Relaxed surfaces of MnFeGe2 (P21)

Miller indices refer to the conventional cell with roughly a = 4.8 Å, b = 4.8 Å, c = 4.8 Å, beta = 90.4°. A slab's termination, or an adsorbate's site, needn't be the most stable one. Unless it was free, the lattice is the bulk crystal's, which may come from another functional.

A (10-1) slab (8 Fe, 16 Ge and 8 Mn atoms, net moment 41.6 μB), relaxed in r2SCAN:
32
Lattice="4.8151 0 0 0 6.6346 0 0 0 27.4707" pbc="T T F"
Ge 1.279 3.154 7.114
Ge 0.043 5.355 7.536
Fe 3.693 3.241 7.988
Mn 2.423 5.64 8.421
Mn 0.054 0.97 8.669
Ge 2.492 1.445 9.233
Fe 0.966 3.41 9.601
Ge 3.34 4.181 10.192
Ge 0.939 5.837 10.512
Ge 0.037 1.823 11.225
Fe 3.405 6.601 11.161
Mn 2.358 2.408 11.871
Mn 4.8 4.181 12.167
Fe 1.051 0.018 12.905
Ge 2.462 4.751 12.85
Ge 3.37 0.813 13.513
Ge 0.962 2.464 13.958
Fe 3.459 3.259 14.566
Ge 0.055 5.161 14.62
Mn 2.392 5.731 15.303
Mn 4.765 0.869 15.599
Ge 2.445 1.455 16.246
Fe 0.997 3.311 16.309
Ge 3.346 4.075 16.958
Ge 0.933 5.731 17.279
Fe 3.374 6.502 17.869
Ge 0.084 1.833 18.237
Mn 2.462 2.308 18.801
Mn 0.015 4.272 19.05
Fe 1.285 0.036 19.482
Ge 2.451 4.556 19.935
Ge 3.686 0.123 20.356

A (10-2) slab (10 Fe, 20 Ge and 10 Mn atoms, net moment 53.8 μB), relaxed in r2SCAN:
40
Lattice="4.8151 0 0 0 10.5067 0 0 0 23.4942" pbc="T T F"
Ge 0.072 4.65 6.803
Ge 1.346 2.394 7.145
Ge 3.496 0.028 7.273
Mn 4.744 7.131 7.379
Mn 2.436 5.28 7.52
Ge 2.372 7.897 7.499
Fe 1.113 10.017 7.507
Fe 3.735 2.816 7.923
Mn 0 0.949 9.344
Ge 4.801 8.91 9.337
Fe 0.991 3.568 9.357
Ge 1.035 6.178 9.536
Ge 2.447 1.635 9.734
Ge 3.378 4.472 9.687
Mn 2.351 9.595 9.751
Fe 3.463 7.055 9.861
Ge 0.046 2.584 11.428
Mn 4.793 5.128 11.595
Fe 0.962 7.695 11.578
Ge 0.912 10.371 11.67
Ge 3.319 8.598 11.824
Fe 3.37 0.767 11.916
Mn 2.385 3.333 11.899
Ge 2.454 5.878 12.066
Fe 1.056 1.407 13.633
Mn 4.759 9.374 13.743
Ge 0.97 3.99 13.808
Ge 0.04 6.827 13.761
Ge 3.443 2.284 13.959
Fe 3.399 4.894 14.137
Mn 2.407 7.513 14.15
Ge 2.393 10.059 14.157
Fe 1.327 5.646 15.571
Ge 4.78 0.565 15.996
Mn 0.028 3.182 15.974
Fe 3.521 8.952 15.987
Mn 2.336 1.331 16.116
Ge 1.089 8.434 16.221
Ge 3.754 6.068 16.35
Ge 2.48 3.812 16.692

A (102) slab (10 Fe, 20 Ge and 10 Mn atoms, net moment 53.1 μB), relaxed in r2SCAN:
40
Lattice="4.8151 0 0 0 10.7377 0 0 0 23.3545" pbc="T T F"
Ge 1.009 0.631 7.008
Ge 4.633 3.111 7.093
Ge 2.414 5.343 7.408
Mn 4.771 5.905 7.36
Ge 3.568 8.13 7.451
Fe 1.27 8.986 7.546
Fe 3.451 10.607 7.737
Mn 2.208 2.687 7.785
Ge 1.108 7.083 9.245
Fe 1.057 4.548 9.326
Mn 4.782 1.852 9.359
Ge 0.108 9.988 9.546
Ge 2.428 1.004 9.654
Ge 3.426 3.873 9.775
Fe 3.528 6.346 9.769
Mn 2.476 9.071 9.786
Ge 1.004 2.883 11.361
Mn 0.054 8.345 11.43
Fe 1.075 0.363 11.534
Ge 0.125 5.673 11.594
Fe 3.483 2.071 11.821
Ge 2.532 7.499 11.76
Mn 2.461 4.827 11.925
Ge 3.411 10.288 11.994
Mn 0.068 4.101 13.568
Fe 1.12 6.826 13.585
Ge 1.018 9.299 13.579
Ge 0.021 1.43 13.701
Ge 2.516 3.184 13.808
Mn 2.375 0.582 13.995
Fe 3.464 8.623 14.028
Ge 3.515 6.089 14.11
Fe 1.044 2.565 15.617
Mn 4.616 10.485 15.569
Fe 3.677 4.186 15.809
Ge 1.161 5.041 15.904
Ge 0.006 7.828 15.946
Mn 2.363 7.266 15.995
Ge 3.417 1.802 16.347
Ge 2.226 10.06 16.261

A (101) slab (8 Fe, 16 Ge and 8 Mn atoms, net moment 41.7 μB), relaxed in r2SCAN:
32
Lattice="4.8151 0 0 0 6.817 0 0 0 27.1521" pbc="T T F"
Ge 4.552 6.486 6.963
Ge 1.118 4.52 7.592
Mn 2.171 0.096 7.712
Fe 3.486 4.458 8.569
Fe 1.041 2.428 8.78
Ge 3.42 1.971 8.982
Mn 0.026 6.753 9.534
Ge 2.492 6.072 10.082
Ge 0.173 4.28 10.427
Mn 2.545 3.503 10.985
Ge 1.048 1.524 11.139
Fe 3.523 0.928 11.841
Fe 1.11 5.973 12.006
Ge 3.442 5.385 12.724
Mn 0.033 3.355 12.772
Ge 2.53 2.648 13.373
Ge 0.122 0.852 13.78
Mn 2.441 0.145 14.38
Ge 1.034 4.931 14.428
Fe 3.517 4.343 15.146
Fe 1.115 2.572 15.311
Ge 3.456 1.976 16.013
Mn 0.137 6.814 16.167
Ge 2.581 6.037 16.725
Ge 0.084 4.244 17.07
Mn 2.434 3.564 17.618
Ge 1.013 1.528 18.17
Fe 3.449 1.072 18.372
Fe 1.078 5.859 18.583
Mn 4.579 3.404 19.441
Ge 3.525 5.797 19.56
Ge 2.144 3.831 20.19
